Relaxed point defects in Sr4Zr4O11 (Pm)

Each is one defect in a periodic cell, named by the atoms that it adds and removes. Nearby atoms may have rearranged, and its site needn't be the most stable one. Unless it was free, the lattice is the bulk crystal's, which may come from another functional.

Zr in place of one Sr atom (O44Sr15Zr17, charge +1, atomic moments summing to 0.6 μB), loosely relaxed in r2SCAN:
76
Lattice="-11.6008 0 0.0013 -5.7916 8.2191 -5.8408 -5.7916 -8.2191 -5.8408" pbc="T T T"
O -21.515 -1.753 -10.176
O -15.692 -1.818 -10.165
O -21.561 1.821 -10.218
O -15.764 1.85 -10.215
O -12.037 -0.028 -9.145
Zr -17.444 -2.058 -8.953
Zr -11.6 -2.09 -8.978
O -17.819 0.028 -9.038
Zr -11.659 2.049 -8.977
Zr -17.393 2.068 -8.952
Sr -8.763 0 -8.806
O -11.189 -4.109 -8.707
Sr -14.556 0.021 -8.721
O -16.994 4.11 -8.521
O -19.071 -2.296 -7.688
O -13.267 -2.294 -7.722
O -13.282 2.286 -7.69
O -18.986 2.529 -7.6
O -18.983 5.686 -7.595
O -16.16 -1.789 -7.282
O -10.372 -1.706 -7.305
O -16.143 1.647 -7.31
O -10.349 1.79 -7.311
Zr -6.438 4.107 -6.387
Sr -17.519 -4.109 -6.195
Sr -11.715 -4.107 -6.236
O -8.282 0.055 -6.168
Sr -11.822 4.11 -6.231
O -14.096 0.002 -6.108
Zr -14.52 -6.188 -6.024
Zr -8.733 -6.206 -6.04
Zr -14.521 -2.029 -6.022
Zr -8.734 -2.013 -6.04
Zr -14.597 2.098 -6.015
Zr -8.78 2.092 -6.006
Zr -14.597 6.123 -6.015
Zr -8.778 6.129 -6.005
Sr -17.393 -0.021 -5.901
Sr -11.634 0.032 -5.892
O -6.926 2.576 -4.93
O -6.93 5.636 -4.927
O -7.106 -5.878 -4.792
O -7.107 -2.34 -4.79
O -12.867 2.312 -4.787
O -12.868 5.907 -4.786
O -12.889 -5.817 -4.731
O -12.891 -2.402 -4.729
O -9.975 -1.851 -4.376
O -15.769 -1.819 -4.377
O -15.721 1.757 -4.332
O -9.902 1.818 -4.325
Sr -14.594 -4.109 -3.288
O -6.244 0.028 -3.303
Sr -8.695 -4.109 -3.23
O -12.03 -0.028 -3.197
Sr -14.509 4.11 -3.167
Zr -11.601 -2.068 -3.109
Zr -5.866 -2.048 -3.135
Zr -11.653 2.058 -3.113
Zr -5.807 2.09 -3.137
Sr -8.776 4.111 -3.117
O -5.519 -4.109 -3.037
Sr -2.972 0.002 -2.963
O -11.295 4.109 -2.985
Sr -8.763 -0.02 -2.882
O -7.476 2.296 -1.883
O -7.489 -2.284 -1.848
O -13.281 2.297 -1.849
O -4.555 -1.791 -1.469
O -10.346 -1.641 -1.474
O -4.581 1.705 -1.461
O -10.368 1.79 -1.442
O -2.487 -0.056 -0.327
O -8.303 0 -0.264
Sr -11.598 0.024 -0.06
Sr -5.843 -0.033 -0.051

Zr in place of one Sr atom (O44Sr15Zr17, charge -1, atomic moments summing to 0.8 μB), loosely relaxed in r2SCAN:
76
Lattice="-11.6008 0 0.0013 -5.7916 8.2191 -5.8408 -5.7916 -8.2191 -5.8408" pbc="T T T"
O -21.486 -1.742 -10.164
O -21.533 1.815 -10.209
O -15.757 1.821 -10.211
O -15.694 -1.825 -10.125
O -12.028 -0.032 -9.163
O -17.816 0.021 -9.051
Zr -11.594 -2.094 -8.977
Zr -17.441 -2.045 -8.951
Zr -11.654 2.032 -8.968
Zr -17.396 2.086 -8.918
O -11.147 -4.109 -8.704
Sr -14.547 0.007 -8.748
Sr -8.749 0.034 -8.742
O -16.963 4.11 -8.593
O -19.091 -2.262 -7.699
O -13.27 -2.32 -7.733
O -13.296 2.284 -7.726
O -19.029 2.467 -7.659
O -16.164 -1.771 -7.261
O -10.391 -1.704 -7.293
O -16.109 1.579 -7.327
O -10.384 1.806 -7.324
Zr -6.511 4.109 -6.359
Sr -11.842 4.109 -6.253
Sr -17.523 -4.109 -6.176
Sr -11.713 -4.109 -6.233
O -14.032 0.002 -6.128
O -8.362 0.064 -6.146
Zr -14.498 -6.223 -6.017
Zr -8.732 -6.248 -6.029
Zr -14.498 -1.995 -6.017
Zr -8.733 -1.971 -6.029
Zr -14.592 2.092 -6.019
Zr -8.791 2.258 -5.999
Zr -8.789 5.963 -5.999
Zr -14.592 6.127 -6.019
Sr -5.865 0.015 -5.905
Sr -11.558 0.06 -5.849
Sr -11.559 8.159 -5.849
O -6.911 2.53 -4.899
O -6.908 5.694 -4.9
O -7.083 -5.907 -4.822
O -7.084 -2.311 -4.821
O -12.849 2.312 -4.797
O -12.849 5.907 -4.797
O -12.874 -5.807 -4.741
O -12.874 -2.411 -4.74
O -15.742 -1.813 -4.369
O -9.967 -1.822 -4.371
O -15.695 1.745 -4.322
O -9.904 1.824 -4.283
Sr -14.621 -4.11 -3.32
O -6.236 0.033 -3.324
Sr -8.694 -4.109 -3.235
O -12.027 -0.022 -3.209
Sr -14.477 4.11 -3.182
O -5.545 -4.109 -3.111
Zr -11.604 -2.085 -3.076
Zr -5.861 -2.031 -3.127
Zr -11.65 2.044 -3.11
Zr -5.802 2.095 -3.136
Sr -8.839 4.11 -3.08
Sr -8.755 -0.006 -2.908
Sr -2.959 -0.032 -2.902
O -11.341 4.109 -2.925
O -7.503 -2.281 -1.884
O -13.302 2.265 -1.859
O -7.479 2.32 -1.893
O -13.237 -2.475 -1.817
O -4.59 -1.802 -1.485
O -10.315 -1.576 -1.49
O -4.601 1.703 -1.452
O -10.373 1.772 -1.419
O -2.567 -0.064 -0.306
O -8.24 -0.001 -0.285
Sr -0.071 -0.016 -0.062

Zr in place of one Sr atom (O44Sr15Zr17, charge -3, atomic moments summing to 0.6 μB), loosely relaxed in r2SCAN:
76
Lattice="-11.6008 0 0.0013 -5.7916 8.2191 -5.8408 -5.7916 -8.2191 -5.8408" pbc="T T T"
Sr -23.092 -0.005 -11.671
O -15.652 -1.887 -10.174
O -21.563 1.821 -10.192
O -15.725 1.806 -10.153
O -21.489 -1.678 -10.081
O -17.735 -0.007 -9.086
O -12.041 -0.021 -9.1
Zr -17.428 -2.057 -8.963
Zr -11.583 -2.104 -9.024
Zr -11.659 2.042 -8.918
Zr -17.483 2.082 -8.905
Sr -14.55 0.028 -8.713
Sr -8.724 0.006 -8.747
O -11.193 -4.11 -8.643
O -19.291 2.198 -7.882
O -19.076 -2.262 -7.681
O -13.287 -2.291 -7.745
O -13.32 2.277 -7.723
O -16.186 -1.78 -7.275
O -10.386 -1.698 -7.24
O -10.419 1.775 -7.22
O -16.357 1.911 -7.165
O -16.357 6.306 -7.16
Zr -17.034 4.107 -6.561
Sr -17.511 -4.109 -6.197
Sr -11.713 -4.107 -6.195
O -14.236 0.01 -6.168
Sr -11.668 4.109 -6.182
O -8.225 0.047 -6.076
Zr -8.75 -6.253 -5.989
Zr -14.511 -6.224 -6.03
Zr -14.51 -1.994 -6.029
Zr -8.749 -1.964 -5.985
Zr -8.657 2.139 -6.037
Zr -14.643 2.371 -5.999
Zr -14.641 5.846 -5.997
Zr -8.655 6.08 -6.036
Sr -11.741 0.065 -5.884
Sr -17.299 0.005 -5.83
O -6.899 2.481 -4.944
O -6.9 5.741 -4.94
O -12.861 -5.881 -4.833
O -7.072 -5.851 -4.774
O -7.071 -2.367 -4.774
O -12.86 -2.333 -4.832
O -12.828 2.355 -4.772
O -12.826 5.864 -4.773
O -15.771 -1.819 -4.352
O -9.931 -1.804 -4.309
O -9.862 1.888 -4.334
O -15.703 1.663 -4.248
Sr -14.614 -4.109 -3.269
Sr -8.646 -4.11 -3.309
O -6.252 0.022 -3.259
O -11.942 0.008 -3.24
Zr -5.791 2.106 -3.187
Zr -11.691 -2.082 -3.06
Zr -5.867 -2.04 -3.076
Zr -11.638 2.058 -3.122
Sr -14.486 4.114 -3.085
Sr -8.776 4.11 -3.142
O -11.21 -4.11 -3.035
O -5.49 -4.108 -2.971
Sr -8.759 -0.025 -2.869
Sr -2.933 -0.007 -2.905
O -11.275 4.11 -2.924
O -13.501 -2.195 -2.041
O -7.53 -2.274 -1.882
O -7.497 2.287 -1.906
O -13.286 2.265 -1.84
O -4.626 -1.773 -1.379
O -4.592 1.699 -1.403
O -10.396 1.781 -1.433
O -8.448 -0.011 -0.321
O -2.434 -0.045 -0.228
Sr -5.95 -0.064 -0.046

Zr in place of one O atom (O43Sr16Zr17, charge +2, atomic moments summing to 1.4 μB), relaxed in r2SCAN:
76
Lattice="-11.6008 0 0.0013 -5.7916 8.2191 -5.8408 -5.7916 -8.2191 -5.8408" pbc="T T T"
O -15.842 -1.909 -10.289
O -15.894 1.891 -10.303
O -17.688 -0.064 -9.112
O -12.19 -0.084 -9.136
Zr -9.146 2.607 -9.107
Sr -20.231 -0.463 -8.978
Zr -11.835 1.909 -9.003
Zr -17.482 2.047 -8.971
Zr -17.409 -2.157 -8.931
Zr -11.671 -2.132 -8.945
Sr -14.736 0.036 -8.897
O -16.935 -4.146 -8.683
O -19.07 2.086 -7.666
O -13.256 -2.48 -7.614
O -19.038 -2.37 -7.649
O -13.23 2.524 -7.616
O -13.096 5.74 -7.586
O -10.311 -1.767 -7.386
O -10.367 1.729 -7.379
O -16.138 1.803 -7.354
O -16.118 -1.709 -7.34
O -14.03 0.077 -6.286
Sr -11.621 4.041 -6.262
Sr -17.555 4.075 -6.173
Zr -14.561 -6.381 -6.124
Sr -17.41 -4.171 -6.056
Sr -11.835 -4.145 -6.103
Zr -8.729 -2.143 -6.058
Zr -14.499 -1.869 -6.103
Zr -14.542 2.134 -6.056
Zr -14.497 6.028 -6.065
Zr -8.785 -6.088 -6.036
O -8.334 -0.064 -5.994
Zr -8.76 1.954 -6.045
Sr -17.422 0.038 -5.933
Sr -11.556 -0.031 -5.894
Zr -8.69 6.246 -5.943
O -14.1 8.104 -5.894
O -12.889 -2.175 -4.759
O -7.226 -5.765 -4.727
O -7.144 -2.457 -4.716
O -7.165 2.34 -4.733
O -12.965 2.418 -4.714
O -7.213 5.681 -4.656
O -12.973 5.756 -4.663
O -13.126 -5.94 -4.62
O -9.985 -1.809 -4.457
O -15.841 -1.575 -4.49
O -15.929 6.249 -4.531
O -15.839 1.811 -4.431
O -10.035 1.859 -4.428
O -11.976 0.042 -3.276
Sr -8.674 4.055 -3.265
Sr -8.811 -4.106 -3.205
Zr -5.862 -2.076 -3.159
O -6.296 -0.04 -3.174
Sr -14.576 4.067 -3.213
O -5.146 -4.183 -3.147
Sr -14.48 -3.018 -3.102
Zr -11.527 -1.997 -3.123
Sr -8.779 -0.011 -3.127
Zr -5.865 2.04 -3.111
Zr -11.662 2.085 -3.113
O -11.405 -4.076 -3.008
O -5.476 4.058 -2.957
Sr -2.949 0.224 -2.943
O -13.307 2.287 -1.83
O -7.46 2.388 -1.752
O -12.954 -2.02 -1.573
O -10.116 -1.706 -1.637
O -4.402 -1.745 -1.587
O -10.396 1.629 -1.46
O -4.565 1.686 -1.503
Sr -11.646 -0.169 -0.163
Sr -5.77 -0.088 -0.086
O -2.586 0.046 -0.093

Zr in place of one O atom (O43Sr16Zr17, charge +4), loosely relaxed in r2SCAN:
76
Lattice="-11.6008 0 0.0013 -5.7916 8.2191 -5.8408 -5.7916 -8.2191 -5.8408" pbc="T T T"
O -21.63 -1.907 -10.29
O -21.63 1.906 -10.29
O -15.703 -1.885 -10.208
O -15.702 1.895 -10.207
Zr -17.392 -2.255 -9.183
O -11.953 -0.001 -9.162
Zr -17.394 2.256 -9.185
Zr -11.674 -2.051 -8.993
Sr -9.063 0 -9.035
Zr -11.675 2.049 -8.994
O -11.319 -4.056 -8.76
Sr -14.602 0.002 -8.841
O -11.323 4.055 -8.761
O -17.031 -4.148 -8.717
O -17.029 4.149 -8.714
O -19.038 -1.933 -7.866
O -19.039 1.94 -7.862
O -13.353 -2.186 -7.702
O -13.355 2.183 -7.703
Zr -18.018 0.002 -7.462
O -10.344 -1.718 -7.329
O -16.425 -1.418 -7.314
O -16.427 1.418 -7.317
O -10.346 1.718 -7.329
O -10.411 -6.256 -7.181
O -10.41 6.253 -7.182
Sr -11.624 -4.031 -6.256
Sr -11.627 4.032 -6.255
Zr -14.56 -6.157 -6.078
Zr -8.686 -6.144 -6.071
Sr -17.45 -4.053 -6.128
Zr -8.701 -1.995 -6.053
O -8.068 0.001 -6.132
Zr -8.703 1.996 -6.053
Sr -17.45 4.048 -6.127
Zr -8.685 6.142 -6.069
Zr -14.56 6.157 -6.078
Zr -14.477 -2.086 -6.009
Sr -11.678 -0.001 -5.951
Zr -14.477 2.086 -6.008
O -14.383 0 -5.804
Sr -5.21 -0.003 -5.115
O -12.888 -5.738 -4.859
O -12.885 5.746 -4.861
O -7.097 -5.802 -4.791
O -12.894 -2.41 -4.826
O -12.895 2.41 -4.826
O -7.097 5.798 -4.789
O -7.087 -2.302 -4.728
O -7.09 2.302 -4.726
O -9.98 -1.842 -4.472
O -9.982 1.84 -4.471
O -15.751 -1.988 -4.278
O -15.754 1.987 -4.28
O -11.999 -0.001 -3.355
Sr -8.668 -4.082 -3.261
Sr -8.669 4.079 -3.261
Sr -14.568 -4.124 -3.23
Sr -14.567 4.124 -3.23
Zr -11.617 -2.026 -3.129
Zr -11.618 2.025 -3.13
Zr -5.853 -2.144 -3.021
Sr -8.702 0 -2.966
Zr -5.852 2.143 -3.021
Sr -14.444 -0.002 -2.916
O -6.077 0 -2.891
O -7.54 -2.333 -1.86
O -13.291 -2.221 -1.908
O -13.293 2.221 -1.911
O -7.54 2.334 -1.858
O -10.36 -1.688 -1.517
O -10.362 1.694 -1.516
O -2.617 0 -0.285
O -8.347 0.001 -0.191
Sr -5.805 -0.003 -0.236
Sr -11.65 0 -0.111

Zr in place of one O atom (O43Sr16Zr17, charge -2), loosely relaxed in r2SCAN:
76
Lattice="-11.6008 0 0.0013 -5.7916 8.2191 -5.8408 -5.7916 -8.2191 -5.8408" pbc="T T T"
Sr -17.37 -0.004 -11.628
O -21.67 -1.819 -10.339
O -15.747 1.746 -10.203
O -21.587 1.905 -10.237
O -15.831 -1.736 -10.145
Sr -20.523 0.01 -9.075
O -17.95 0.112 -9.084
O -11.854 0.021 -8.986
Zr -17.439 2.224 -9.027
Zr -11.597 -2.085 -8.93
Zr -11.682 2.125 -8.912
Zr -17.508 -1.906 -8.755
Sr -14.483 -0.021 -8.829
O -13.47 2.268 -7.828
O -19.098 -2.65 -7.651
O -13.216 -2.377 -7.678
O -10.339 -1.973 -7.338
O -16.069 -2.054 -7.233
O -16.327 1.678 -7.169
O -10.671 2.156 -7.144
Zr -18.439 0.892 -6.906
O -8.954 0.164 -6.566
Sr -11.543 -4.103 -6.295
Sr -17.521 -4.163 -6.214
O -14.164 -0.069 -6.202
Zr -8.51 -1.815 -6.082
Zr -14.537 2.041 -6.064
Sr -17.481 4.253 -6.144
Zr -8.746 -6.208 -6.013
Zr -14.52 -6.092 -6.048
Zr -14.356 -2.171 -5.988
Zr -8.924 2.394 -6.032
Sr -11.762 4.229 -5.984
Zr -8.754 6.05 -5.974
Zr -14.515 6.168 -6.025
Sr -11.419 0.02 -5.937
Sr -16.794 -0.398 -5.492
O -6.993 2.175 -4.97
O -7.102 -5.88 -4.789
O -12.891 -5.714 -4.83
O -12.715 -2.436 -4.818
O -6.957 -2.308 -4.756
O -12.882 2.3 -4.849
O -12.983 6.049 -4.662
O -7.145 5.961 -4.707
O -9.84 -1.678 -4.358
O -15.687 1.73 -4.325
O -15.533 -1.935 -4.198
O -9.884 1.803 -4.23
Sr -8.692 -4.005 -3.317
O -12.02 0.033 -3.322
Sr -14.521 -4.076 -3.208
Zr -5.861 2.038 -3.203
Zr -11.628 2.086 -3.153
Sr -14.537 4.024 -3.186
O -5.469 4.073 -3.174
O -5.473 -4.088 -3.078
Zr -11.562 -1.986 -3.119
O -6.126 -0.026 -3.131
O -11.377 4.129 -3.135
Sr -8.885 4.206 -3.097
Zr -5.808 -2.1 -3.009
O -11.171 -4.018 -2.895
Sr -8.708 0.064 -2.894
Sr -2.871 -0.015 -2.818
O -7.529 2.324 -1.954
O -13.297 2.249 -1.851
O -7.467 -2.316 -1.827
O -13.231 -2.174 -1.847
O -10.338 -1.631 -1.46
O -10.43 1.85 -1.407
O -4.622 1.868 -1.431
O -4.616 -1.802 -1.337
O -2.572 -0.008 -0.253
O -8.317 0.065 -0.26
Sr -0.063 0.022 -0.053

Zr in place of one O atom (O43Sr16Zr17, charge -4), loosely relaxed in r2SCAN:
76
Lattice="-11.6008 0 0.0013 -5.7916 8.2191 -5.8408 -5.7916 -8.2191 -5.8408" pbc="T T T"
Sr -17.326 0.091 -11.572
O -21.629 -1.972 -10.231
O -15.821 1.877 -10.188
O -15.701 -1.866 -10.115
O -12.186 -0.047 -9.184
Zr -20.414 1.746 -9.211
Zr -11.552 2.087 -9.06
Zr -11.657 -2.03 -8.959
Zr -17.36 -2.13 -8.884
O -17.488 -0.079 -8.858
Zr -17.578 2.09 -8.852
Sr -14.619 0.099 -8.778
O -11.367 4.164 -8.702
Sr -20.065 -0.672 -8.559
O -13.302 2.26 -7.674
O -19.113 3.071 -7.674
O -19.04 -2.639 -7.619
O -13.266 -2.361 -7.647
O -10.357 1.644 -7.396
O -10.393 -1.833 -7.273
O -16.24 -1.955 -7.155
O -16.267 1.862 -7.169
Sr -11.81 -4.184 -6.278
Sr -17.403 -4.204 -6.229
O -14.191 -0.04 -6.235
Zr -8.62 2.003 -6.249
Sr -17.402 4.191 -6.168
Sr -11.839 4.174 -6.218
Zr -14.568 -6.268 -6.131
Zr -8.797 -6.04 -5.971
Zr -8.731 -2.221 -5.97
Zr -14.522 -2.13 -5.989
Sr -11.581 0.015 -5.961
Zr -14.527 2.017 -6.046
Zr -14.519 6.528 -6.007
Sr -17.344 -0.054 -5.873
O -8.298 -0.129 -5.949
Zr -8.739 6.222 -5.928
O -7.011 2.327 -4.916
O -12.882 -5.963 -4.843
O -7.158 -5.774 -4.796
O -7.086 -2.475 -4.765
O -12.934 2.426 -4.789
O -12.936 -2.446 -4.709
O -7.155 5.756 -4.745
O -12.899 6.1 -4.698
O -10.043 1.722 -4.505
O -9.992 -1.811 -4.369
O -15.787 -1.731 -4.348
O -15.695 1.799 -4.318
O -12.119 -0.006 -3.425
O -6.226 0.013 -3.394
Sr -14.584 4.007 -3.279
Sr -8.712 4.079 -3.285
Sr -8.735 0.041 -3.196
Zr -11.627 2.007 -3.2
Zr -5.876 2.061 -3.166
Sr -8.739 -4.147 -3.108
Zr -11.615 -2.044 -3.1
Zr -5.939 -2.032 -3.08
O -11.208 4.04 -3.079
O -5.468 4.103 -3.065
Sr -3.128 -3.535 -2.959
O -11.194 -4.025 -2.914
Sr -3 0.079 -2.834
O -7.485 2.419 -2.01
O -13.307 2.227 -1.854
O -7.513 -2.339 -1.834
O -13.195 -2.043 -1.712
O -4.586 -1.72 -1.466
O -10.368 -1.579 -1.454
O -10.439 1.652 -1.529
O -4.654 1.811 -1.446
O -7.961 0.062 -0.892
O -2.749 0.062 -0.21
Sr -0.174 0.027 -0.088

Zr in place of one O atom (O43Sr16Zr17, charge +3, atomic moments summing to 1.1 μB), relaxed in r2SCAN:
76
Lattice="-11.6008 0 0.0013 -5.7916 8.2191 -5.8408 -5.7916 -8.2191 -5.8408" pbc="T T T"
O -17.691 -0.059 -9.138
O -12.17 -0.077 -9.127
Zr -11.673 -2.139 -8.95
Sr -20.246 -0.461 -8.953
Zr -11.845 1.921 -8.987
Zr -17.471 2.043 -8.965
Zr -9.117 2.613 -9.038
Zr -17.414 -2.154 -8.939
Sr -14.735 0.031 -8.933
O -16.959 -4.15 -8.69
O -13.248 -2.489 -7.615
O -19.035 -2.365 -7.641
O -19.054 2.073 -7.644
O -13.226 2.532 -7.618
O -13.093 5.753 -7.579
O -10.309 -1.789 -7.385
O -16.106 -1.705 -7.37
O -10.349 1.707 -7.388
O -16.131 1.809 -7.367
O -14.032 0.088 -6.304
Sr -17.541 4.08 -6.171
Sr -11.622 4.06 -6.239
Zr -14.543 -6.373 -6.126
Sr -17.422 -4.163 -6.063
Sr -11.803 -4.127 -6.092
Zr -8.73 -2.163 -6.055
Zr -14.491 -1.847 -6.129
Zr -14.542 2.138 -6.056
Zr -14.504 6.032 -6.059
Zr -8.784 -6.087 -6.043
O -8.333 -0.077 -5.999
Zr -8.742 1.915 -6.011
Zr -8.682 6.264 -5.953
Sr -17.409 0.028 -5.944
Sr -11.552 -0.039 -5.902
O -8.398 -8.181 -5.838
O -12.899 -2.175 -4.772
O -7.213 -5.781 -4.727
O -7.161 -2.475 -4.701
O -12.976 2.412 -4.708
O -7.178 2.358 -4.719
O -7.223 5.668 -4.655
O -12.994 5.756 -4.659
O -13.18 -5.891 -4.573
O -10.126 -6.298 -4.483
O -9.99 -1.816 -4.46
O -15.854 -1.592 -4.521
O -15.851 1.814 -4.453
O -15.932 6.259 -4.535
O -10.071 6.26 -4.476
O -10.045 1.86 -4.433
O -11.981 0.037 -3.271
Sr -8.688 4.065 -3.251
Sr -8.816 -4.1 -3.198
Zr -5.87 -2.079 -3.16
O -6.287 -0.04 -3.178
Sr -14.567 4.07 -3.212
O -5.139 -4.19 -3.132
Sr -14.484 -2.994 -3.133
Zr -11.525 -1.999 -3.124
Sr -8.775 -0.03 -3.115
Zr -5.856 2.045 -3.111
Zr -11.663 2.078 -3.109
O -11.42 -4.073 -3.009
Sr -14.552 0.235 -2.984
O -5.464 4.054 -2.964
O -13.305 2.268 -1.82
O -7.44 2.399 -1.728
O -12.967 -2.022 -1.572
O -4.385 -1.752 -1.6
O -10.122 -1.711 -1.638
O -10.382 1.645 -1.454
O -4.541 1.673 -1.52
Sr -11.646 -0.154 -0.16
O -8.304 -0.097 -0.083
Sr -5.764 -0.103 -0.107

Zr in place of one O atom (O43Sr16Zr17, charge +1, atomic moments summing to 0.8 μB), relaxed in r2SCAN:
76
Lattice="-11.6008 0 0.0013 -5.7916 8.2191 -5.8408 -5.7916 -8.2191 -5.8408" pbc="T T T"
O -15.819 -1.867 -10.258
O -15.884 1.85 -10.294
O -12.185 -0.09 -9.176
O -17.702 -0.07 -9.073
Zr -9.132 2.583 -9.13
Zr -11.797 1.898 -9.021
Zr -17.498 2.05 -8.975
Zr -17.402 -2.148 -8.921
Zr -11.67 -2.127 -8.94
Sr -20.235 -0.464 -8.943
Sr -14.718 0.055 -8.861
O -16.93 -4.133 -8.684
O -13.25 -2.455 -7.618
O -19.045 -2.373 -7.648
O -19.053 2.059 -7.641
O -13.222 2.497 -7.616
O -13.103 5.716 -7.611
O -10.312 -1.746 -7.384
O -16.13 1.812 -7.354
O -16.126 -1.698 -7.319
O -10.403 1.762 -7.341
O -14.018 0.072 -6.271
Sr -11.635 4.027 -6.282
Sr -17.556 4.076 -6.178
Zr -14.575 -6.374 -6.126
Sr -11.872 -4.161 -6.109
Zr -14.509 -1.888 -6.087
Zr -8.775 1.979 -6.064
Zr -14.536 2.127 -6.061
Zr -14.496 6.031 -6.066
Zr -8.784 -6.081 -6.026
Sr -17.388 -4.189 -6.046
Zr -8.728 -2.142 -6.046
O -8.364 -0.059 -5.977
Sr -11.555 -0.021 -5.876
Sr -17.443 0.054 -5.931
Zr -8.697 6.25 -5.93
O -13.091 -6.046 -4.672
O -7.241 -5.749 -4.727
O -7.13 -2.453 -4.734
O -12.889 -2.162 -4.749
O -12.949 2.412 -4.715
O -7.15 2.353 -4.743
O -7.204 5.687 -4.662
O -12.962 5.793 -4.667
O -15.827 -1.571 -4.472
O -15.901 6.259 -4.525
O -9.978 -1.818 -4.439
O -15.83 1.816 -4.424
O -10.018 1.861 -4.389
Sr -8.672 4.061 -3.265
O -5.145 -4.186 -3.172
Sr -8.811 -4.118 -3.19
Zr -5.861 -2.081 -3.159
O -11.966 0.045 -3.249
O -6.292 -0.04 -3.199
Sr -14.575 4.055 -3.216
Sr -14.481 -3.039 -3.075
Zr -11.537 -1.999 -3.125
Sr -8.773 -0.016 -3.1
Zr -5.875 2.043 -3.116
Zr -11.658 2.093 -3.109
O -11.422 -4.088 -3.034
O -5.468 4.069 -2.964
Sr -2.955 0.235 -2.923
O -13.321 2.308 -1.842
O -7.47 2.394 -1.785
O -12.949 -2.034 -1.567
O -10.138 -1.754 -1.625
O -4.426 -1.749 -1.57
O -4.586 1.699 -1.494
O -10.45 1.662 -1.415
Sr -11.651 -0.18 -0.173
O -8.278 -0.123 -0.25
O -2.575 0.051 -0.175
Sr -5.779 -0.058 -0.067

Zr in place of one O atom (O43Sr16Zr17, charge -1, atomic moments summing to 0.8 μB), loosely relaxed in r2SCAN:
76
Lattice="-11.6008 0 0.0013 -5.7916 8.2191 -5.8408 -5.7916 -8.2191 -5.8408" pbc="T T T"
Sr -17.385 0.007 -11.646
O -21.668 -1.802 -10.337
O -15.817 -1.739 -10.167
O -15.732 1.685 -10.213
O -21.59 1.905 -10.236
O -17.962 0.109 -9.1
Zr -17.409 2.224 -9.074
Sr -20.542 0.013 -9.041
O -11.862 0.019 -8.986
Zr -11.596 -2.081 -8.939
Zr -11.695 2.118 -8.918
Zr -17.508 -1.907 -8.76
Sr -14.481 -0.025 -8.793
O -13.469 2.26 -7.82
O -19.084 -2.658 -7.654
O -13.206 -2.373 -7.671
O -10.323 -1.962 -7.347
O -16.062 -2.056 -7.25
O -16.323 1.71 -7.178
O -10.666 2.121 -7.149
Zr -18.419 0.931 -6.927
O -8.905 0.15 -6.472
Sr -11.554 -4.096 -6.313
Sr -17.506 -4.159 -6.21
O -14.193 -0.072 -6.178
Zr -8.52 -1.853 -6.078
Zr -14.537 2.036 -6.06
Sr -17.433 4.235 -6.116
Zr -8.748 -6.197 -6.018
Zr -14.522 -6.083 -6.046
Zr -14.356 -2.188 -5.983
Zr -8.945 2.328 -6.019
Sr -11.736 4.232 -5.993
Zr -8.747 6.126 -5.968
Zr -14.517 6.202 -6.018
Sr -11.444 -0.004 -5.93
Sr -16.783 -0.401 -5.506
O -7.021 2.167 -4.974
O -7.11 -5.87 -4.791
O -12.885 -5.701 -4.841
O -12.716 -2.432 -4.813
O -6.964 -2.294 -4.754
O -12.893 2.317 -4.845
O -12.981 6.032 -4.675
O -7.138 5.958 -4.718
O -9.857 -1.711 -4.357
O -15.697 1.728 -4.327
O -15.55 -1.948 -4.208
O -9.912 1.802 -4.237
Sr -8.693 -4 -3.263
O -12.016 0.028 -3.304
Sr -14.536 -4.076 -3.198
Zr -5.867 2.035 -3.2
Sr -14.539 4.033 -3.207
O -11.37 4.135 -3.158
O -5.481 4.076 -3.198
Zr -11.563 -1.991 -3.111
O -6.117 -0.028 -3.134
Zr -11.643 2.096 -3.143
Sr -8.88 4.206 -3.083
O -5.493 -4.092 -3.047
Zr -5.811 -2.098 -3.002
O -11.182 -4.029 -2.88
Sr -8.71 0.065 -2.912
Sr -2.866 -0.009 -2.843
O -7.534 2.323 -1.957
O -13.306 2.264 -1.855
O -7.459 -2.311 -1.81
O -13.241 -2.214 -1.835
O -10.331 -1.623 -1.465
O -10.43 1.875 -1.41
O -4.627 1.879 -1.435
O -4.611 -1.791 -1.34
O -2.543 -0.006 -0.298
O -8.318 0.076 -0.269
Sr -11.644 0.041 -0.052
